Relaxed surfaces of Zr3SiO (Cmcm)

Miller indices refer to the conventional cell with roughly a = 3.5 Å, b = 11.1 Å, c = 8.5 Å. A slab's termination, or an adsorbate's site, needn't be the most stable one. Unless it was free, the lattice is the bulk crystal's, which may come from another functional.

A (010) slab (8 O, 8 Si and 24 Zr atoms), relaxed in RPBE:
40
Lattice="7.0807 0 0 0 8.5581 0 0 0 26.1716" pbc="T T F"
O 0 4.349 7.757
O 0 8.488 7.757
Zr 0 6.419 8.223
Zr 3.54 6.419 8.464
Zr 1.649 0.394 9.013
Zr 5.431 0.394 9.013
Zr 1.649 3.885 9.013
Zr 5.431 3.885 9.013
Si 3.54 2.14 10.279
Si 1.717 6.419 10.336
Si 5.364 6.419 10.336
Si 0 2.14 10.422
Zr 3.54 4.752 11.537
Zr 3.54 8.085 11.537
Zr 0 4.71 11.583
Zr 0 8.127 11.583
Zr 1.789 2.14 12.444
Zr 5.291 2.14 12.444
O 1.816 0 13.086
O 5.265 0 13.086
O 1.816 4.279 13.086
O 5.265 4.279 13.086
Zr 1.789 6.419 13.728
Zr 5.291 6.419 13.728
Zr 0 0.431 14.588
Zr 3.54 0.473 14.635
Zr 0 3.848 14.588
Zr 3.54 3.806 14.635
Si 0 6.419 15.749
Si 1.717 2.14 15.836
Si 5.364 2.14 15.836
Si 3.54 6.419 15.893
Zr 1.649 4.673 17.159
Zr 5.431 4.673 17.159
Zr 1.649 8.164 17.159
Zr 5.431 8.164 17.159
Zr 3.54 2.14 17.707
Zr 0 2.14 17.949
O 0 0.07 18.414
O 0 4.209 18.414

A (010) slab with H added as an adsorbate (1 H, 8 O, 8 Si and 24 Zr atoms), relaxed in RPBE with the first 22 atoms held:
41
Lattice="7.0807 0 0 0 8.5581 0 0 0 26.1716" pbc="T T F"
O 0 4.349 6.507
O 0 8.488 6.507
Zr 0 6.419 6.973
Zr 3.54 6.419 7.214
Zr 1.649 0.394 7.763
Zr 5.431 0.394 7.763
Zr 1.649 3.885 7.763
Zr 5.431 3.885 7.763
Si 3.54 2.14 9.029
Si 1.717 6.419 9.086
Si 5.364 6.419 9.086
Si 0 2.14 9.172
Zr 0 4.71 10.333
Zr 3.54 4.752 10.287
Zr 0 8.127 10.333
Zr 3.54 8.085 10.287
Zr 1.789 2.14 11.194
Zr 5.291 2.14 11.194
O 1.816 0 11.836
O 5.265 0 11.836
O 1.816 4.279 11.836
O 5.265 4.279 11.836
Zr 1.789 6.418 12.479
Zr 5.292 6.418 12.479
Zr 0 0.43 13.339
Zr 3.54 0.478 13.394
Zr 3.54 3.818 13.385
Zr 0 3.859 13.351
Si 0 6.423 14.51
Si 1.716 2.147 14.581
Si 5.365 2.147 14.581
Si 3.54 6.438 14.628
Zr 1.688 4.685 15.93
Zr 5.393 4.685 15.93
Zr 1.646 8.173 15.925
Zr 5.435 8.173 15.925
Zr 3.54 2.159 16.438
Zr 0 2.164 16.689
H 3.54 4.186 17.05
O 0 0.098 17.172
O 0 4.213 17.181

A (010) slab with H added as an adsorbate (1 H, 8 O, 8 Si and 24 Zr atoms), relaxed in RPBE with the first 22 atoms held:
41
Lattice="7.0807 0 0 0 8.5581 0 0 0 26.1716" pbc="T T F"
O 0 4.349 6.507
O 0 8.488 6.507
Zr 0 6.419 6.973
Zr 3.54 6.419 7.214
Zr 1.649 0.394 7.763
Zr 5.431 0.394 7.763
Zr 1.649 3.885 7.763
Zr 5.431 3.885 7.763
Si 3.54 2.14 9.029
Si 1.717 6.419 9.086
Si 5.364 6.419 9.086
Si 0 2.14 9.172
Zr 0 4.71 10.333
Zr 3.54 4.752 10.287
Zr 0 8.127 10.333
Zr 3.54 8.085 10.287
Zr 1.789 2.14 11.194
Zr 5.291 2.14 11.194
O 1.816 0 11.836
O 5.265 0 11.836
O 1.816 4.279 11.836
O 5.265 4.279 11.836
Zr 1.786 6.419 12.478
Zr 5.287 6.419 12.482
Zr 0.006 0.428 13.34
Zr 7.075 3.847 13.331
Zr 3.546 0.469 13.387
Zr 3.549 3.812 13.389
Si 0 6.403 14.49
Si 1.72 2.146 14.559
Si 5.372 2.141 14.6
Si 3.529 6.411 14.651
Zr 1.651 4.671 15.905
Zr 5.447 4.676 15.927
Zr 1.651 8.171 15.928
Zr 5.419 8.15 15.881
Zr 3.519 2.128 16.467
Zr 0.061 2.099 16.7
O 6.987 0.014 17.147
O 0.01 4.186 17.159
H 2.019 1.169 17.422

A (010) slab with H added as an adsorbate (1 H, 8 O, 8 Si and 24 Zr atoms), relaxed in RPBE with the first 22 atoms held:
41
Lattice="7.0807 0 0 0 8.5581 0 0 0 26.1716" pbc="T T F"
O 0 4.349 6.507
O 0 8.488 6.507
Zr 0 6.419 6.973
Zr 3.54 6.419 7.214
Zr 1.649 0.394 7.763
Zr 5.431 0.394 7.763
Zr 1.649 3.885 7.763
Zr 5.431 3.885 7.763
Si 3.54 2.14 9.029
Si 1.717 6.419 9.086
Si 5.364 6.419 9.086
Si 0 2.14 9.172
Zr 0 4.71 10.333
Zr 3.54 4.752 10.287
Zr 0 8.127 10.333
Zr 3.54 8.085 10.287
Zr 1.789 2.14 11.194
Zr 5.291 2.14 11.194
O 1.816 0 11.836
O 5.265 0 11.836
O 1.816 4.279 11.836
O 5.265 4.279 11.836
Zr 1.788 6.419 12.457
Zr 5.298 6.419 12.489
Zr 0.012 0.421 13.328
Zr 0.012 3.858 13.328
Zr 3.54 0.473 13.378
Zr 3.54 3.806 13.378
Si 0.02 6.419 14.49
Si 1.719 2.14 14.596
Si 5.368 2.14 14.57
Si 3.511 6.419 14.595
Zr 1.654 4.662 15.898
Zr 1.654 8.175 15.898
Zr 5.424 4.798 15.983
Zr 5.424 8.039 15.983
Zr 3.573 2.14 16.454
Zr 7.032 2.14 16.676
O 0.054 0.106 17.17
O 0.054 4.173 17.17
H 5.286 6.419 17.177
